Relaxed point defects in Ca2SiO4 (Pnma)

Each is one defect in a periodic cell, named by the atoms that it adds and removes. Nearby atoms may have rearranged, and its site needn't be the most stable one. Unless it was free, the lattice is the bulk crystal's, which may come from another functional.

O in place of one Ca atom (Ca31O65Si16, charge -3, atomic moments summing to 0.9 μB), loosely relaxed in r2SCAN:
112
Lattice="0 -6.7476 -10.1515 0 6.7476 -10.1515 11.2065 -6.7476 0" pbc="T T T"
Ca 8.829 -5.174 -17.837
Ca 5.606 -3.408 -17.793
Ca 2.466 -1.663 -17.826
O 0.436 -1.727 -16.761
O 9.377 -7.187 -16.707
O 6.658 -5.079 -16.485
O 1.208 1.727 -16.412
O 3.809 -3.03 -16.261
O 6.063 -1.708 -16.265
O 3.808 -0.412 -16.203
Si 4.556 -1.731 -15.585
Ca 3.154 -5.076 -15.302
Ca 0.058 0.014 -15.294
Ca 0.011 -3.378 -15.207
Ca 8.094 -1.71 -15.186
Si 6.705 -5.076 -14.867
O 7.437 -6.387 -14.189
O 5.182 -5.075 -14.207
O 7.439 -3.764 -14.199
O 10.242 -8.364 -13.962
O 4.605 -1.748 -13.96
O 1.85 -3.748 -13.812
O 10.824 -5.08 -13.73
O 1.855 0.336 -13.7
O 1.884 2.976 -13.7
Si 1.126 -5.045 -13.068
Si 1.129 1.666 -13.049
Ca 5.609 -6.757 -12.7
Ca 5.639 -3.406 -12.669
Ca 2.459 -1.751 -12.712
Ca 5.68 -0.048 -12.693
Ca 8.805 -5.056 -12.643
Si 10.106 -1.713 -12.37
Si 10.17 -8.399 -12.333
O 9.125 -0.516 -11.893
O 9.301 -9.652 -11.775
O 0.413 5.072 -11.776
O 9.482 -7.06 -11.653
O 9.449 -3.077 -11.677
O 0.448 -1.771 -11.635
O 1.176 -4.939 -11.48
O 6.684 -5.096 -11.414
O 1.1 1.667 -11.424
O 6.537 1.652 -11.446
O 6.059 -8.436 -11.197
O 3.826 -7.117 -11.196
O 3.822 -3.033 -11.197
O 6.063 -1.728 -11.166
O 3.8 -0.409 -11.193
O 3.786 3.759 -11.178
Si 4.545 -8.433 -10.526
Si 4.543 -1.717 -10.527
Ca 10.951 -10.48 -10.158
Ca 3.086 -5.091 -10.188
Ca 3.248 1.677 -10.2
Ca 0.082 3.509 -10.165
O 8.732 -11.69 -10.144
Ca 8.089 -8.412 -10.129
Ca 8.144 -1.663 -10.122
Ca 0.091 -0.061 -10.142
Si 6.7 -5.075 -9.787
Si 6.895 1.661 -9.83
O 5.263 1.693 -9.156
O 7.334 -10.365 -9.092
O 7.427 -6.391 -9.116
O 5.183 -5.061 -9.143
O 7.442 -3.768 -9.129
O 7.312 0.233 -9.044
O 10.162 -8.488 -8.89
O 4.58 -8.432 -8.903
O 4.545 -1.71 -8.901
O 10.037 -1.893 -8.816
O 10.821 -5.069 -8.676
O 1.841 -3.73 -8.643
O 1.885 0.371 -8.635
O 1.887 2.99 -8.638
O 10.901 -11.902 -8.394
O 2.168 -6.298 -8.421
Si 1.119 1.686 -8
Si 1.225 -5.079 -7.907
Ca 2.455 -1.737 -7.69
Ca 5.561 -6.742 -7.614
Ca 8.79 -5.054 -7.596
Ca 5.633 -3.359 -7.641
Ca 5.569 0.024 -7.648
Si 10.132 -8.472 -7.265
Si 10.099 -1.758 -7.23
O 9.4 -9.777 -6.589
O 9.4 -7.138 -6.62
O 0.445 -1.685 -6.602
O 9.392 -3.059 -6.474
O 6.648 -5.05 -6.352
O 1.05 1.674 -6.372
O 3.817 -3.018 -6.11
O 6.054 -1.678 -6.104
O 3.772 -0.396 -6.102
Si 4.536 -1.696 -5.449
Ca 11.193 -6.758 -5.061
Ca 3.195 -5.083 -5.099
Ca 0.047 -3.392 -5.094
Ca 8.081 -1.698 -4.994
Si 6.71 -5.063 -4.722
O 7.449 -6.385 -4.108
O 7.417 -3.744 -4.053
O 5.198 -5.09 -4.045
O 10.176 -8.503 -3.867
O 4.572 -1.694 -3.823
O 1.853 0.385 -3.603
O 10.795 -5.061 -3.545
Ca 5.606 -3.403 -2.531
Ca 2.426 -1.652 -2.547
Ca 8.761 -5.099 -2.389

O in place of one Ca atom (Ca31O65Si16, charge +1, atomic moments summing to 0.9 μB), loosely relaxed in r2SCAN:
112
Lattice="0 -6.7476 -10.1515 0 6.7476 -10.1515 11.2065 -6.7476 0" pbc="T T T"
O 10.83 -6.811 -19.59
O 10.847 -5.657 -18.722
Ca 5.621 -3.359 -17.782
Ca 2.521 -1.718 -17.792
Ca 8.667 -5.061 -17.661
O 0.464 -1.589 -16.72
O 9.4 -7.008 -16.608
O 6.637 -5.067 -16.487
O 1.017 1.629 -16.465
O 3.821 -3.016 -16.263
O 6.047 -1.672 -16.282
O 3.784 -0.389 -16.194
Si 4.548 -1.702 -15.582
Ca 3.148 -5.067 -15.318
Ca 8.048 -1.69 -15.237
Ca 0.028 0.008 -15.081
Si 6.676 -5.06 -14.858
O 7.425 -6.372 -14.203
O 5.159 -5.075 -14.206
O 7.423 -3.746 -14.21
O 10.139 -8.469 -13.959
O 4.592 -1.719 -13.958
O 1.812 -3.728 -13.831
O 10.787 -5.01 -13.665
O 1.829 3.052 -13.697
O 1.838 0.42 -13.642
Si 1.109 -5.034 -13.091
Si 1.101 1.749 -13.01
Ca 5.621 -6.763 -12.695
Ca 5.586 -3.397 -12.682
Ca 2.457 -1.718 -12.74
Ca 5.619 -0.014 -12.708
Ca 8.743 -5.077 -12.637
Si 10.077 -1.692 -12.399
Si 10.105 -8.463 -12.328
O 9.194 -0.441 -11.831
O 0.38 5.118 -11.777
O 9.342 -9.761 -11.672
O 9.382 -7.135 -11.681
O 0.415 -1.741 -11.669
O 9.421 -3 -11.644
O 1.157 -4.953 -11.492
O 6.671 -5.064 -11.431
O 6.669 1.663 -11.414
O 1.052 1.77 -11.388
O 6.058 -8.466 -11.19
O 3.825 -7.13 -11.2
O 3.766 -2.999 -11.182
O 6.034 -1.694 -11.173
O 3.782 -0.371 -11.194
O 3.776 3.744 -11.189
Si 4.54 -8.452 -10.531
Si 4.506 -1.688 -10.528
Ca 3.122 -5.115 -10.258
Ca 11.151 -10.273 -10.244
Ca 0.001 -0.006 -10.18
Ca 3.161 1.681 -10.205
Ca 8.061 -8.428 -10.092
Ca 8.013 -1.655 -10.113
Ca 0.106 3.494 -10.144
Si 6.692 -5.048 -9.806
Si 6.699 1.675 -9.79
O 5.171 -5.022 -9.169
O 7.451 -3.734 -9.155
O 7.467 -10.523 -9.125
O 7.418 -6.362 -9.13
O 7.414 0.356 -9.1
O 5.179 1.7 -9.139
O 4.584 -8.454 -8.907
O 10.202 -8.485 -8.917
O 4.531 -1.684 -8.902
O 10.163 -1.359 -8.832
O 10.763 -4.999 -8.704
O 1.8 0.383 -8.656
O 1.564 -3.812 -8.631
O 1.827 3.018 -8.634
O 2.27 -6.335 -8.432
Si 1.06 1.7 -8.009
Si 1.275 -5.224 -7.9
Ca 2.428 -1.705 -7.703
Ca 5.518 -6.711 -7.639
Ca 8.746 -5.082 -7.606
Ca 5.614 -3.363 -7.644
Ca 5.545 0.009 -7.623
Si 10.155 -8.462 -7.293
Si 10.151 -1.519 -7.131
O 9.387 -2.887 -6.753
O 9.436 -9.802 -6.652
O 9.389 -7.157 -6.646
O 0.448 -1.688 -6.595
O 6.649 -5.051 -6.364
O 0.994 1.696 -6.386
O 3.769 -3.026 -6.135
O 6.023 -1.681 -6.124
O 3.743 -0.403 -6.128
Si 4.5 -1.707 -5.467
Ca 11.202 -6.746 -5.103
Ca 3.168 -5.074 -5.094
Ca 0.021 -3.379 -5.1
Ca 11.205 -3.381 -5.104
Ca 8.013 -1.669 -5.005
Si 6.693 -5.064 -4.74
O 7.442 -6.376 -4.09
O 5.185 -5.067 -4.061
O 7.436 -3.747 -4.085
O 10.119 -8.47 -3.866
O 4.562 -1.702 -3.841
O 10.778 -5.057 -3.575
O 1.829 0.39 -3.612
Ca 2.491 -1.612 -2.595
Ca 8.749 -5.031 -2.528
Ca 5.598 -3.392 -2.545

O in place of one Si atom (Ca32O65Si15, charge -2), loosely relaxed in r2SCAN:
112
Lattice="0 -6.7476 -10.1515 0 6.7476 -10.1515 11.2065 -6.7476 0" pbc="T T T"
O 7.28 -3.71 -19.252
Ca 8.825 -5.072 -17.949
Ca 5.583 -3.385 -17.73
Ca 2.447 -1.708 -17.746
O 9.422 -7.13 -16.779
O 0.429 -1.782 -16.687
O 6.633 -5.073 -16.483
O 1.099 1.48 -16.441
O 3.779 -2.99 -16.221
O 6.057 -1.697 -16.235
O 3.813 -0.376 -16.244
Si 4.542 -1.685 -15.57
Ca 3.137 -5.06 -15.271
Ca 8.089 -1.698 -15.16
Ca 0.003 -0.071 -15.215
Si 6.692 -5.074 -14.865
O 7.394 -6.396 -14.182
O 5.174 -5.032 -14.196
O 7.461 -3.767 -14.219
O 10.094 -8.391 -13.967
O 4.583 -1.68 -13.951
O 10.807 -5.09 -13.752
O 1.814 -3.77 -13.731
O 1.862 0.339 -13.706
O 1.845 2.973 -13.738
Si 1.111 1.657 -13.073
Si 1.121 -5.096 -13.031
Ca 8.769 -5.083 -12.66
Ca 5.695 -3.351 -12.693
Ca 2.48 -1.746 -12.661
Ca 5.628 0.016 -12.688
Ca 5.527 -6.7 -12.645
Si 10.078 -8.367 -12.337
Si 10.145 -1.783 -12.331
O 0.401 -1.684 -11.751
O 9.254 -9.615 -11.707
O 9.432 -3.106 -11.658
O 9.338 -0.52 -11.706
O 0.448 5.023 -11.667
O 9.422 -7.031 -11.636
O 1.17 -5.11 -11.427
O 6.666 -5.062 -11.392
O 1.066 1.667 -11.445
O 6.577 1.698 -11.369
O 3.955 -3.013 -11.26
O 6.018 -8.391 -11.15
O 6.124 -1.648 -11.201
O 3.795 3.739 -11.164
O 3.73 -7.127 -11.141
O 3.82 -0.39 -11.15
Si 4.497 -8.423 -10.494
Si 4.606 -1.698 -10.524
Ca 3.138 1.683 -10.209
Ca 0.011 3.348 -10.153
Ca 11.199 -10.144 -10.136
Ca 8.058 -8.438 -10.082
Ca 0.014 -6.699 -10.113
Ca 8.093 -1.657 -10.069
Ca 0.102 -0.081 -10.133
Ca 3.047 -4.806 -10.039
Si 6.687 -5.055 -9.767
O 9.87 -11.844 -9.724
Si 6.59 1.694 -9.744
O 1.934 -3.083 -9.235
O 7.415 -6.374 -9.099
O 5.176 -5.047 -9.093
O 7.446 -3.751 -9.11
O 7.29 0.356 -9.104
O 5.076 1.689 -9.072
O 4.529 -8.434 -8.864
O 10.114 -8.377 -8.864
O 4.692 -1.701 -8.903
O 10.197 -1.744 -8.857
O 10.779 -5.088 -8.641
O 1.862 0.426 -8.618
O 1.806 3.026 -8.614
O 1.749 -6.363 -8.462
Si 1.077 1.703 -7.957
O 1.509 -5.089 -7.724
Ca 2.47 -1.671 -7.734
Ca 5.612 -6.75 -7.605
Ca 8.759 -5.09 -7.566
Ca 5.638 -3.372 -7.582
Ca 5.583 -0.001 -7.581
Si 10.134 -8.433 -7.248
Si 10.135 -1.731 -7.237
O 9.43 -9.786 -6.632
O 9.354 -3.022 -6.574
O 0.442 -1.668 -6.585
O 9.377 -7.144 -6.546
O 6.689 -5.077 -6.301
O 1.003 1.693 -6.33
O 3.785 -3.001 -6.091
O 6.034 -1.691 -6.073
O 3.796 -0.356 -6.062
Si 4.51 -1.685 -5.422
Ca 0.041 -3.43 -5.159
Ca 3.191 -5.076 -5.135
Ca 11.19 -6.775 -5.029
Ca 11.114 -3.422 -4.99
Ca 8.047 -1.686 -5.023
Si 6.751 -5.065 -4.665
O 7.45 -6.399 -4.016
O 5.209 -5.043 -4.033
O 7.466 -3.738 -4.026
O 10.206 -8.542 -3.811
O 4.555 -1.685 -3.794
O 1.839 0.349 -3.598
O 10.773 -5.107 -3.46
Ca 2.46 -1.695 -2.565
Ca 5.667 -3.344 -2.526
Ca 8.87 -5.074 -2.048

O in place of one Si atom (Ca32O65Si15, charge -4), loosely relaxed in r2SCAN:
112
Lattice="0 -6.7476 -10.1515 0 6.7476 -10.1515 11.2065 -6.7476 0" pbc="T T T"
Ca 0.04 0.002 -20.236
O 7.298 -3.741 -19.238
Ca 8.891 -5.075 -17.947
Ca 2.419 -1.621 -17.834
Ca 5.591 -3.39 -17.716
O 9.362 -7.155 -16.808
O 0.403 -1.765 -16.696
O 6.623 -5.079 -16.472
O 3.806 -3.052 -16.206
O 6.047 -1.72 -16.201
O 3.803 -0.417 -16.222
O 1.035 1.665 -16.218
Si 4.518 -1.728 -15.552
Ca 3.128 -5.071 -15.267
Ca 0.041 0.037 -15.271
Ca 0.077 3.299 -15.258
Ca 11.127 -10.102 -15.12
Ca 8.069 -1.723 -15.137
Si 6.686 -5.081 -14.857
O 7.422 -6.397 -14.202
O 5.171 -5.08 -14.18
O 7.431 -3.777 -14.189
O 9.996 -8.36 -13.994
O 4.56 -1.731 -13.928
O 1.819 -3.775 -13.744
O 10.805 -5.093 -13.612
O 1.876 0.309 -13.619
O 1.878 2.966 -13.588
Si 1.103 -5.089 -13.051
Si 1.126 1.627 -12.993
Ca 5.64 -6.77 -12.674
Ca 5.597 -0.027 -12.673
Ca 8.774 -5.095 -12.63
Ca 5.64 -3.402 -12.649
Ca 2.45 -1.777 -12.565
Si 10.001 -8.354 -12.368
Si 10.091 -1.789 -12.318
O 0.329 -1.684 -11.853
O 9.226 -9.633 -11.717
O 9.276 -0.535 -11.689
O 0.402 5 -11.689
O 9.343 -7.057 -11.609
O 9.385 -3.11 -11.63
O 1.154 -5.081 -11.453
O 6.662 -5.098 -11.368
O 1.098 1.606 -11.354
O 6.568 1.665 -11.351
O 6.089 -8.474 -11.191
O 3.895 -7.136 -11.233
O 3.937 -3.084 -11.193
O 6.09 -1.693 -11.169
O 3.83 -0.41 -11.119
O 3.812 3.738 -11.131
Si 4.577 -8.439 -10.507
Si 4.562 -1.747 -10.482
Ca 11.191 -10.165 -10.202
Ca 3.141 1.684 -10.163
Ca 8.069 -8.456 -10.057
Ca 8.069 -1.687 -10.052
Ca 0.262 -0.229 -10.059
Ca 0.013 3.321 -10.146
Ca 3.038 -5.194 -10.047
O 9.865 -11.831 -9.744
Si 6.675 -5.092 -9.744
O 1.84 -2.113 -9.73
Si 6.596 1.672 -9.725
O 7.41 -6.402 -9.074
O 5.169 -5.097 -9.069
O 7.419 -3.78 -9.086
O 7.295 0.334 -9.086
O 1.939 -6.811 -9.049
O 1.902 -3.403 -8.953
O 5.086 1.674 -9.047
O 4.666 -8.444 -8.885
O 10.135 -1.804 -8.856
O 4.677 -1.73 -8.858
O 10.093 -8.425 -8.84
O 10.796 -5.152 -8.631
O 1.775 3.038 -8.601
O 1.943 0.468 -8.502
Si 1.077 1.72 -7.919
Ca 5.602 -6.775 -7.557
Ca 8.767 -5.101 -7.567
Ca 5.591 -3.414 -7.566
Ca 2.46 -1.657 -7.635
Ca 5.586 -0.017 -7.568
Si 10.101 -8.447 -7.223
Si 10.114 -1.745 -7.236
O 9.384 -9.78 -6.593
O 9.352 -3.047 -6.556
O 0.408 -1.634 -6.568
O 9.334 -7.148 -6.54
O 6.689 -5.096 -6.294
O 0.965 1.722 -6.292
O 3.788 -3.014 -6.068
O 6.028 -1.709 -6.076
O 3.798 -0.373 -6.036
Si 4.515 -1.708 -5.405
Ca 3.048 -5.103 -5.17
Ca 11.127 -6.763 -5.012
Ca 8.039 -1.704 -5.046
Si 6.723 -5.091 -4.656
O 7.435 -6.417 -4.005
O 5.184 -5.091 -4.033
O 7.425 -3.752 -4.025
O 10.127 -8.516 -3.793
O 4.566 -1.71 -3.783
O 1.802 0.337 -3.599
O 10.751 -5.079 -3.467
Ca 5.626 -3.405 -2.535
Ca 2.456 -1.699 -2.507
Ca 8.862 -5.094 -2.022

O in place of one Si atom (Ca32O65Si15, charge -6), relaxed in r2SCAN:
112
Lattice="0 -6.7476 -10.1515 0 6.7476 -10.1515 11.2065 -6.7476 0" pbc="T T T"
Ca 2.374 -1.668 -17.853
Ca 8.887 -5.097 -17.818
Ca 5.651 -3.275 -17.763
O 9.276 -7.253 -16.819
O 0.361 -1.803 -16.715
O 6.591 -5.015 -16.495
O 3.84 -3.037 -16.253
O 5.976 -1.534 -16.275
O 3.602 -0.442 -16.166
O 0.823 1.694 -16.25
Si 4.48 -1.679 -15.584
Ca 0.047 -0.006 -15.275
Ca 3.155 -4.969 -15.227
Ca 8.031 -1.647 -15.193
Ca 0.092 3.32 -15.17
Si 6.66 -5.025 -14.878
O 7.402 -6.358 -14.286
O 7.444 -3.718 -14.252
O 5.185 -4.985 -14.13
O 9.943 -8.459 -14.049
O 4.56 -1.73 -13.956
O 1.764 -3.763 -13.736
O 10.816 -5.174 -13.595
O 1.839 0.183 -13.628
O 1.86 2.851 -13.49
Si 1.087 -5.102 -13.037
Si 1.132 1.497 -12.961
Ca 8.801 -5.104 -12.733
Ca 5.714 -3.315 -12.653
Ca 5.438 0.06 -12.746
Ca 2.386 -1.827 -12.55
Ca 5.644 -6.634 -12.531
Si 9.915 -8.422 -12.417
Si 10.145 -1.748 -12.332
O 0.232 -1.69 -11.855
O 9.194 -9.748 -11.76
O 9.12 -7.158 -11.78
O 9.401 -3.071 -11.692
O 9.355 -0.472 -11.703
O 0.454 4.965 -11.701
O 6.887 -4.976 -11.504
O 1.102 -5.06 -11.442
O 6.565 1.664 -11.375
O 3.805 -7.174 -11.286
O 1.09 1.442 -11.318
O 3.963 -3.011 -11.22
O 6.09 -1.565 -11.211
O 3.831 3.703 -11.173
O 6.051 -8.437 -11.139
O 3.772 -0.369 -11.138
Si 4.504 -8.423 -10.526
Si 4.574 -1.67 -10.516
Ca 11.024 -10.228 -10.231
Ca 11.177 -3.552 -10.193
Ca 3.155 1.707 -10.157
Ca 8.047 -8.422 -10.087
Ca 8.112 -1.617 -10.097
Ca 0.182 -6.78 -10.047
Si 6.833 -5.056 -9.883
Ca 0.533 -0.506 -9.91
Si 6.632 1.682 -9.741
Ca 2.93 -4.772 -9.649
O 5.285 -5.082 -9.451
O 1.673 -2.529 -9.533
O 10.08 -11.944 -9.394
O 7.53 -6.357 -9.187
O 7.534 -3.742 -9.173
O 7.353 -10.483 -9.12
O 7.301 0.34 -9.083
O 5.121 1.721 -9.065
O 2.051 -6.737 -8.963
O 4.572 -8.435 -8.9
O 10.157 -1.871 -8.879
O 4.685 -1.665 -8.901
O 10.009 -8.443 -8.841
O 10.864 -5.28 -8.622
O 1.771 2.992 -8.649
O 2.074 0.414 -8.432
Si 1.14 1.654 -7.928
Ca 5.061 -6.45 -7.655
Ca 5.637 -3.44 -7.735
Ca 8.771 -5.179 -7.614
Ca 2.521 -2.042 -7.607
Ca 5.54 0.009 -7.567
O 3.705 -4.338 -7.468
Si 10.075 -1.808 -7.261
Si 10.08 -8.469 -7.227
O 9.323 -3.118 -6.59
O 0.405 -1.701 -6.633
O 9.318 -9.749 -6.549
O 9.388 -7.136 -6.517
O 6.7 -5.111 -6.359
O 1.026 1.734 -6.301
O 5.806 -1.868 -6.101
O 3.948 -0.127 -5.955
Ca 2.967 -4.921 -5.419
O 3.145 -2.505 -5.355
Si 4.417 -1.524 -5.248
Ca 7.933 -1.715 -5.091
Ca 0.063 -0.053 -5.089
Ca 11.084 -3.405 -5.008
Si 6.672 -5.07 -4.737
O 5.139 -4.993 -4.124
O 7.449 -3.786 -4.063
O 7.355 -6.385 -4.003
O 10.159 -8.45 -3.809
O 4.827 -1.515 -3.673
O 1.831 0.355 -3.59
O 10.754 -5.137 -3.528
Ca 2.523 -1.76 -2.651
Ca 5.674 -3.333 -2.538
Ca 8.741 -5.147 -2.349

O in place of one Si atom (Ca32O65Si15, charge -1, atomic moments summing to 0.8 μB), loosely relaxed in r2SCAN:
112
Lattice="0 -6.7476 -10.1515 0 6.7476 -10.1515 11.2065 -6.7476 0" pbc="T T T"
O 7.314 -3.72 -19.264
Ca 8.785 -5.068 -17.811
Ca 5.599 -3.385 -17.747
Ca 2.463 -1.745 -17.741
O 9.392 -7.155 -16.741
O 0.431 -1.757 -16.717
O 6.615 -5.068 -16.472
O 1.069 1.542 -16.544
O 3.789 -3.004 -16.226
O 6.056 -1.694 -16.239
O 3.799 -0.391 -16.238
Si 4.544 -1.694 -15.571
Ca 3.146 -5.062 -15.266
Ca 8.084 -1.692 -15.163
Ca -0.001 -0.054 -15.242
Si 6.678 -5.068 -14.854
O 7.404 -6.387 -14.186
O 5.164 -5.047 -14.177
O 7.437 -3.759 -14.203
O 10.139 -8.418 -13.966
O 4.582 -1.69 -13.951
O 10.787 -5.077 -13.778
O 1.832 2.986 -13.753
O 1.819 -3.764 -13.726
O 1.84 0.354 -13.729
Si 1.091 1.673 -13.092
Si 1.108 -5.088 -13.045
Ca 5.569 -6.729 -12.659
Ca 8.765 -5.069 -12.654
Ca 5.65 -3.364 -12.678
Ca 2.463 -1.714 -12.721
Ca 5.611 0.009 -12.684
Si 10.105 -8.411 -12.335
Si 10.142 -1.72 -12.324
O 9.31 -9.688 -11.705
O 9.397 -7.082 -11.665
O 9.408 -3.042 -11.666
O 0.421 -1.687 -11.707
O 9.365 -0.433 -11.684
O 0.445 5.052 -11.658
O 1.037 1.681 -11.465
O 1.133 -5.1 -11.434
O 6.658 -5.064 -11.402
O 6.596 1.693 -11.389
O 6.015 -8.413 -11.153
O 3.848 -3.001 -11.205
O 6.075 -1.667 -11.184
O 3.789 -0.381 -11.169
O 3.774 3.744 -11.176
O 3.738 -7.127 -11.145
Si 4.494 -8.434 -10.498
Si 4.559 -1.683 -10.518
Ca 3.118 -4.981 -10.169
Ca 0.022 -0.025 -10.161
Ca 3.133 1.688 -10.217
Ca 0.002 3.368 -10.163
Ca 11.202 -13.434 -10.066
Ca 11.163 -10.173 -10.12
Ca 8.061 -8.459 -10.095
Ca 8.082 -1.656 -10.083
Si 6.687 -5.063 -9.777
Si 6.621 1.689 -9.762
O 10.14 -11.81 -9.286
O 7.416 -6.38 -9.11
O 5.169 -5.062 -9.116
O 7.425 -3.749 -9.117
O 7.324 0.356 -9.116
O 5.099 1.684 -9.098
O 1.98 -3.323 -9.049
O 4.521 -8.442 -8.869
O 10.128 -8.379 -8.869
O 4.61 -1.683 -8.895
O 10.177 -1.739 -8.858
O 10.769 -5.069 -8.647
O 1.831 0.401 -8.649
O 1.815 3.011 -8.635
O 1.828 -6.294 -8.411
Si 1.073 1.696 -7.979
Ca 2.48 -1.608 -7.653
Ca 5.6 -6.756 -7.61
Ca 8.749 -5.076 -7.568
Ca 5.603 -3.375 -7.602
Ca 5.603 0 -7.594
O 1.961 -5.17 -7.54
Si 10.118 -8.418 -7.251
Si 10.121 -1.729 -7.238
O 9.398 -9.742 -6.593
O 9.387 -7.114 -6.555
O 9.369 -3.034 -6.572
O 0.439 -1.674 -6.604
O 1.032 1.686 -6.353
O 6.655 -5.07 -6.315
O 3.772 -2.993 -6.091
O 6.037 -1.699 -6.084
O 3.801 -0.356 -6.071
Si 4.518 -1.686 -5.425
Ca 3.173 -5.081 -5.149
Ca 0.021 -3.396 -5.142
Ca 0 -0.012 -5.057
Ca 11.158 -3.412 -5.033
Ca 8.056 -1.691 -5.02
Si 6.712 -5.062 -4.686
O 7.439 -6.378 -4.022
O 5.181 -5.053 -4.041
O 7.447 -3.751 -4.025
O 10.201 -8.487 -3.804
O 4.558 -1.685 -3.799
O 1.837 0.355 -3.594
O 10.776 -5.093 -3.513
Ca 2.446 -1.691 -2.578
Ca 5.623 -3.36 -2.524
Ca 8.775 -5.068 -2.343

O in place of one Si atom (Ca32O65Si15, charge -3, atomic moments summing to 0.8 μB), loosely relaxed in r2SCAN:
112
Lattice="0 -6.7476 -10.1515 0 6.7476 -10.1515 11.2065 -6.7476 0" pbc="T T T"
Ca 0.015 0.022 -20.245
O 7.286 -3.729 -19.242
Ca 8.863 -5.077 -17.936
Ca 2.436 -1.677 -17.784
Ca 5.598 -3.396 -17.714
O 9.377 -7.157 -16.802
O 0.414 -1.768 -16.703
O 6.636 -5.085 -16.469
O 1.046 1.646 -16.312
O 3.796 -3.033 -16.213
O 6.051 -1.718 -16.202
O 3.804 -0.415 -16.225
Si 4.528 -1.72 -15.55
Ca 3.13 -5.071 -15.268
Ca 0.034 0.023 -15.281
Ca 11.127 -10.114 -15.125
Ca 8.079 -1.726 -15.133
Si 6.686 -5.085 -14.852
O 7.409 -6.403 -14.184
O 5.168 -5.071 -14.18
O 7.437 -3.781 -14.186
O 10.034 -8.353 -13.995
O 4.562 -1.725 -13.927
O 10.806 -5.096 -13.658
O 1.822 -3.781 -13.742
O 1.872 0.31 -13.654
O 1.869 2.961 -13.629
Si 1.106 -5.094 -13.047
Si 1.12 1.625 -13.018
Ca 5.607 -6.754 -12.66
Ca 5.655 -3.391 -12.657
Ca 5.591 -0.018 -12.667
Ca 8.778 -5.099 -12.633
Ca 2.458 -1.768 -12.612
Si 10.028 -8.355 -12.366
Si 10.113 -1.788 -12.319
O 0.353 -1.699 -11.835
O 9.242 -9.636 -11.73
O 9.307 -0.524 -11.699
O 0.419 5.004 -11.665
O 9.381 -7.053 -11.604
O 9.398 -3.107 -11.637
O 1.162 -5.089 -11.446
O 6.655 -5.092 -11.372
O 1.087 1.605 -11.382
O 6.553 1.669 -11.352
O 6.053 -8.448 -11.171
O 3.824 -7.13 -11.176
O 3.925 -3.082 -11.187
O 6.081 -1.691 -11.165
O 3.81 -0.42 -11.123
O 3.796 3.738 -11.138
Si 4.543 -8.441 -10.491
Si 4.56 -1.743 -10.479
Ca 11.143 -10.183 -10.211
Ca 3.141 1.675 -10.172
Ca 8.068 -8.456 -10.072
Ca 3.082 -5.088 -10.094
Ca 11.205 -3.445 -10.149
Ca 8.077 -1.672 -10.064
Ca 0.237 -0.226 -10.064
O 9.858 -11.854 -9.719
Si 6.681 -5.085 -9.747
O 1.793 -2.217 -9.656
Si 6.6 1.673 -9.726
O 7.408 -6.401 -9.081
O 5.171 -5.083 -9.074
O 7.429 -3.773 -9.094
O 7.285 0.329 -9.085
O 5.086 1.675 -9.051
O 4.611 -8.452 -8.868
O 1.948 -6.674 -8.914
O 1.842 -3.453 -8.877
O 10.157 -1.792 -8.861
O 4.661 -1.737 -8.855
O 10.082 -8.433 -8.843
O 10.798 -5.155 -8.633
O 1.781 3.034 -8.606
O 1.938 0.455 -8.518
Si 1.081 1.711 -7.927
Ca 5.606 -6.773 -7.568
Ca 8.767 -5.108 -7.567
Ca 5.616 -3.406 -7.563
Ca 2.47 -1.645 -7.608
Ca 5.59 -0.017 -7.571
Si 10.101 -8.45 -7.226
Si 10.12 -1.748 -7.241
O 9.39 -9.786 -6.588
O 9.358 -3.048 -6.563
O 0.411 -1.64 -6.572
O 9.338 -7.152 -6.539
O 6.689 -5.098 -6.287
O 0.978 1.717 -6.3
O 3.793 -3.008 -6.064
O 6.039 -1.708 -6.065
O 3.802 -0.378 -6.034
Si 4.528 -1.707 -5.397
Ca 3.075 -5.099 -5.171
Ca 0.071 -3.452 -5.132
Ca 11.133 -6.764 -5.019
Ca 8.053 -1.703 -5.033
Si 6.728 -5.092 -4.65
O 7.442 -6.412 -3.986
O 5.184 -5.083 -4.038
O 7.441 -3.762 -4.008
O 10.166 -8.529 -3.795
O 4.57 -1.705 -3.774
O 1.809 0.335 -3.596
O 10.756 -5.084 -3.467
Ca 5.627 -3.395 -2.524
Ca 2.451 -1.71 -2.534
Ca 8.823 -5.095 -2.093
